Relaxed structures: R-3c Zr3O(0001) on P63/mmc Zr(0001)

1 cell of Zr3O(0001) on 3 of Zr(0001), with [1-210] along [1-100]; the film is strained by −0.7% and −0.7% in the plane and +0.6% along its normal. The learned potential PET-MAD placed the film on the substrate, for up to three pairs of terminations. DFT then relaxed up to 6 Å on each side of the interface, with the rest of the substrate held and the rest of the film rigid, and the same atoms of each slab alone.

The interface (5 O and 30 Zr atoms), relaxed in r2SCAN+rVV10:
35
Lattice="0 5.6055 0 -4.8545 -2.8027 0 0 0 38.4" pbc="T T F"
Zr -3.248 -1.869 7.164
Zr -1.63 0.934 7.164
Zr -0.012 3.737 7.164
Zr -4.854 -0.936 9.59
Zr -3.236 1.866 9.59
Zr -1.617 4.669 9.59
Zr -3.236 -1.868 12.198
Zr -1.618 0.934 12.198
Zr 0 3.737 12.198
Zr -1.616 -0.931 14.758
Zr -3.238 1.875 14.757
Zr -0.001 1.878 14.756
Zr -4.839 0.932 17.32
Zr -1.61 0.937 17.322
Zr -3.224 3.741 17.319
Zr -4.85 -0.935 19.886
Zr -1.596 -0.918 19.889
Zr -3.235 1.891 19.885
O -4.842 -2.791 21.195
Zr -3.26 -1.84 22.498
Zr -1.601 0.905 22.498
Zr -4.804 0.972 22.498
O -3.223 0.013 23.786
Zr -4.842 -0.877 25.088
Zr -1.64 -0.942 25.088
Zr -3.186 1.861 25.089
O -1.607 2.815 26.392
Zr -1.557 0.969 27.68
Zr -3.223 3.701 27.683
Zr -0.027 3.775 27.681
O -4.843 -2.792 28.937
Zr -4.774 -0.913 30.217
Zr -1.649 -0.866 30.225
Zr -3.241 1.824 30.22
O -3.226 0.013 31.235

The strained slab of R-3c Zr3O(0001) alone (5 O and 15 Zr atoms), relaxed in r2SCAN+rVV10:
20
Lattice="0 5.6055 0 -4.8545 -2.8027 0 0 0 25.6" pbc="T T F"
Zr -4.853 -0.944 7.153
Zr -3.23 1.892 7.155
Zr -1.577 4.684 7.162
O -4.838 -2.791 8.43
Zr -3.254 -1.823 9.667
Zr -1.61 0.9 9.674
Zr -4.788 0.96 9.673
O -3.218 0.013 10.985
Zr -4.838 -0.878 12.302
Zr -1.636 -0.943 12.301
Zr -3.183 1.86 12.302
O -1.604 2.814 13.605
Zr -1.553 0.968 14.893
Zr -3.22 3.7 14.897
Zr -0.023 3.774 14.894
O -4.84 -2.793 16.15
Zr -4.771 -0.914 17.431
Zr -1.645 -0.867 17.438
Zr -3.237 1.823 17.433
O -3.223 0.012 18.448

The interface (5 O and 30 Zr atoms), relaxed in r2SCAN+rVV10:
35
Lattice="0 5.6055 0 -4.8545 -2.8027 0 0 0 38.4" pbc="T T F"
Zr -3.248 -1.869 7.649
Zr -1.63 0.934 7.649
Zr -0.012 3.737 7.649
Zr -4.854 -0.936 10.076
Zr -3.236 1.866 10.076
Zr -1.617 4.669 10.076
Zr -3.236 -1.868 12.684
Zr -1.618 0.934 12.684
Zr 0 3.737 12.684
Zr -4.849 -0.936 15.253
Zr -3.231 1.861 15.258
Zr -1.621 4.667 15.251
Zr -4.844 0.936 17.804
Zr -1.589 0.916 17.803
Zr -3.23 3.716 17.804
O -4.837 2.79 19.117
Zr -4.804 -0.973 20.43
Zr -1.593 -0.905 20.428
Zr -3.258 1.841 20.427
O -3.216 -0.013 21.714
Zr -4.835 0.878 23.011
Zr -1.634 0.944 23.01
Zr -3.174 3.745 23.011
O -1.594 2.79 24.31
Zr -0.012 1.834 25.615
Zr -3.214 1.899 25.616
Zr -1.558 4.637 25.616
O -4.835 2.792 26.92
Zr -3.251 -1.854 28.208
Zr -4.782 0.94 28.205
Zr -1.599 0.873 28.215
O -3.216 -0.015 29.455
Zr -4.813 -0.938 30.763
Zr -3.222 1.827 30.765
Zr -1.609 4.656 30.761

The strained slab of R-3c Zr3O(0001) alone (5 O and 15 Zr atoms), relaxed in r2SCAN+rVV10:
20
Lattice="0 5.6055 0 -4.8545 -2.8027 0 0 0 25.6" pbc="T T F"
O -4.818 2.786 7.115
Zr -4.79 -1.011 8.133
Zr -1.552 -0.884 8.125
Zr -3.28 1.841 8.133
O -3.207 -0.02 9.43
Zr -4.827 0.881 10.675
Zr -1.615 0.933 10.676
Zr -3.173 3.733 10.676
O -1.586 2.785 11.983
Zr -0.004 1.829 13.296
Zr -3.206 1.894 13.297
Zr -1.551 4.632 13.297
O -4.827 2.787 14.601
Zr -3.244 -1.859 15.889
Zr -4.775 0.936 15.886
Zr -1.591 0.868 15.896
O -3.208 -0.02 17.136
Zr -4.805 -0.943 18.444
Zr -3.214 1.822 18.446
Zr -1.601 4.651 18.442
